Relaxed structures: Fm-3m ScAs(100) on P4/mmm TiAlN2(110) [rock salt (100)]

5 cells of ScAs(100) on 4 of TiAlN2(110), with [031] along [1-10]; the film is strained by −2.7% and −4.4% in the plane and +1.6% along its normal. The learned potential PET-MAD placed the film on the substrate, for up to three pairs of terminations. DFT then relaxed up to 6 Å on each side of the interface, with the rest of the substrate held and the rest of the film rigid, and the same atoms of each slab alone.

The interface (24 Al, 25 As, 48 N, 25 Sc and 24 Ti atoms), relaxed in r2SCAN+rVV10:
146
Lattice="8.2685 0 0 0 8.4131 0 0 0 38.4" pbc="T T F"
N 2.066 2.101 7.005
N 6.2 2.101 7.005
N 2.066 6.307 7.005
N 6.2 6.307 7.005
Al 2.068 0.001 7.222
Al 6.202 0.001 7.222
Ti 4.133 2.103 7.219
Ti 8.267 2.103 7.219
Al 2.068 4.208 7.222
N 4.132 4.206 7.199
Al 6.202 4.208 7.222
N 8.266 4.206 7.199
Ti 4.133 6.31 7.219
Ti 8.267 6.31 7.219
N 4.132 8.412 7.199
N 8.266 8.412 7.199
Al 0 0 9.211
N 2.066 0 9.23
Al 4.134 0 9.211
N 6.2 0 9.23
Ti 2.065 2.101 9.228
N 4.132 2.102 9.183
Ti 6.199 2.101 9.228
N 8.266 2.102 9.183
Al 0 4.207 9.211
N 2.066 4.206 9.23
Al 4.134 4.207 9.211
N 6.2 4.206 9.23
Ti 2.065 6.308 9.228
N 4.132 6.308 9.183
Ti 6.199 6.308 9.228
N 8.266 6.308 9.183
Ti 4.133 2.102 11.249
Ti 8.267 2.102 11.249
Ti 4.133 6.309 11.249
Ti 8.267 6.309 11.249
Al 2.068 0.001 11.271
N 4.134 0.001 11.26
Al 6.202 0.001 11.271
N 8.268 0.001 11.26
N 2.066 2.103 11.272
N 6.2 2.103 11.272
Al 2.068 4.207 11.271
N 4.134 4.207 11.26
Al 6.202 4.207 11.271
N 8.268 4.207 11.26
N 2.066 6.309 11.272
N 6.2 6.309 11.272
Al 0.013 0.007 13.333
N 2.067 0 13.32
N 6.201 0 13.307
N 4.13 2.105 13.319
N 8.267 2.115 13.317
Al 0.018 4.207 13.34
N 2.067 4.207 13.303
Al 4.115 4.205 13.34
N 6.201 4.207 13.32
N 0.003 6.309 13.319
N 4.134 6.299 13.317
Al 4.121 8.406 13.333
Ti 2.066 2.129 13.383
Ti 6.192 2.125 13.363
Ti 2.067 6.284 13.382
Ti 6.21 6.288 13.362
N 0.015 0.014 15.321
Al 6.201 0 15.31
N 4.118 8.399 15.322
Al 2.067 0.001 15.374
N 2.053 2.149 15.443
Ti 4.09 2.131 15.429
N 6.189 2.132 15.385
Ti 0.007 2.159 15.428
N 0.025 4.217 15.385
N 4.109 4.196 15.385
Al 6.201 4.207 15.424
Ti 0.044 6.282 15.428
N 2.081 6.265 15.442
Ti 4.127 6.255 15.427
N 6.213 6.282 15.384
Al 2.067 4.207 15.547
N 6.202 0 17.209
N 2.066 0.001 17.303
Al 8.234 0.041 17.339
Al 4.168 8.372 17.34
Ti 6.135 2.056 17.37
N 6.202 4.207 17.353
Ti 6.268 6.357 17.368
Ti 2.036 2.047 17.513
N 4.114 1.964 17.536
N 8.197 2.086 17.521
N 4.205 6.328 17.52
N 0.02 6.448 17.533
Ti 2.098 6.367 17.511
N 2.067 4.207 17.587
Al 4.217 4.234 17.706
Al 8.187 4.183 17.705
As 6.206 0.006 20.219
As 4.601 3.44 20.215
As 7.808 4.987 20.215
As 1.3 1.638 20.255
Sc 2.07 4.213 20.278
As 2.843 6.788 20.253
Sc 3.762 0.911 20.511
Sc 7.093 2.482 20.536
Sc 5.317 5.945 20.537
Sc 0.382 7.516 20.515
As 3.731 0.855 23.128
Sc 1.261 1.699 23.137
As 7.031 2.527 23.137
Sc 4.54 3.39 23.145
As 2.071 4.213 23.055
Sc 7.872 5.036 23.145
As 5.38 5.9 23.137
Sc 2.882 6.727 23.137
As 0.412 7.572 23.13
Sc 6.206 0.007 23.154
As 6.206 0.006 25.88
Sc 3.725 0.848 25.88
As 1.245 1.689 25.88
Sc 7.032 2.53 25.88
As 4.552 3.372 25.88
Sc 2.071 4.213 25.88
As 7.859 5.054 25.88
Sc 5.379 5.896 25.88
As 2.898 6.737 25.88
Sc 0.418 7.578 25.88
As 3.725 0.849 28.63
As 7.033 2.532 28.63
As 2.072 4.214 28.63
As 5.379 5.897 28.63
As 0.418 7.58 28.63
Sc 6.207 0.009 28.652
Sc 1.246 1.692 28.652
Sc 4.554 3.375 28.652
Sc 7.861 5.057 28.652
Sc 2.9 6.74 28.652
Sc 3.726 0.853 31.299
Sc 7.034 2.536 31.299
Sc 2.073 4.218 31.299
Sc 5.38 5.901 31.299
Sc 0.419 7.584 31.299
As 6.208 0.01 31.514
As 1.247 1.692 31.514
As 4.555 3.375 31.514
As 7.862 5.058 31.514
As 2.901 6.74 31.514

The strained slab of Fm-3m ScAs(100) alone (25 As and 25 Sc atoms), relaxed in r2SCAN+rVV10:
50
Lattice="8.2685 0 0 0 8.4131 0 0 0 25.6" pbc="T T F"
As 6.211 0.009 7.169
As 1.25 1.692 7.169
As 4.557 3.374 7.169
As 7.864 5.057 7.169
As 2.903 6.74 7.169
Sc 3.731 0.85 7.379
Sc 7.038 2.533 7.379
Sc 2.077 4.215 7.378
Sc 5.384 5.898 7.379
Sc 0.423 7.58 7.378
Sc 6.21 0.007 10.011
Sc 1.249 1.69 10.012
Sc 4.556 3.373 10.011
Sc 7.864 5.056 10.012
Sc 2.902 6.738 10.011
As 3.729 0.849 10.06
As 7.036 2.532 10.059
As 2.075 4.214 10.059
As 5.383 5.897 10.059
As 0.422 7.58 10.059
As 6.208 0.006 12.801
Sc 3.728 0.847 12.801
As 1.247 1.689 12.801
Sc 7.035 2.53 12.801
As 4.555 3.371 12.801
Sc 2.074 4.213 12.801
As 7.862 5.054 12.801
Sc 5.381 5.895 12.801
As 2.901 6.737 12.801
Sc 0.42 7.578 12.801
Sc 6.21 0.009 15.574
As 3.728 0.849 15.551
Sc 1.249 1.692 15.574
As 7.035 2.531 15.551
Sc 4.556 3.374 15.574
As 2.074 4.214 15.551
Sc 7.864 5.057 15.574
As 5.382 5.896 15.551
Sc 2.903 6.739 15.574
As 0.421 7.579 15.551
Sc 3.729 0.853 18.221
Sc 7.036 2.535 18.221
Sc 2.075 4.218 18.221
Sc 5.383 5.9 18.221
Sc 0.421 7.583 18.221
As 6.211 0.009 18.435
As 1.25 1.692 18.435
As 4.557 3.375 18.435
As 7.865 5.057 18.435
As 2.904 6.74 18.435
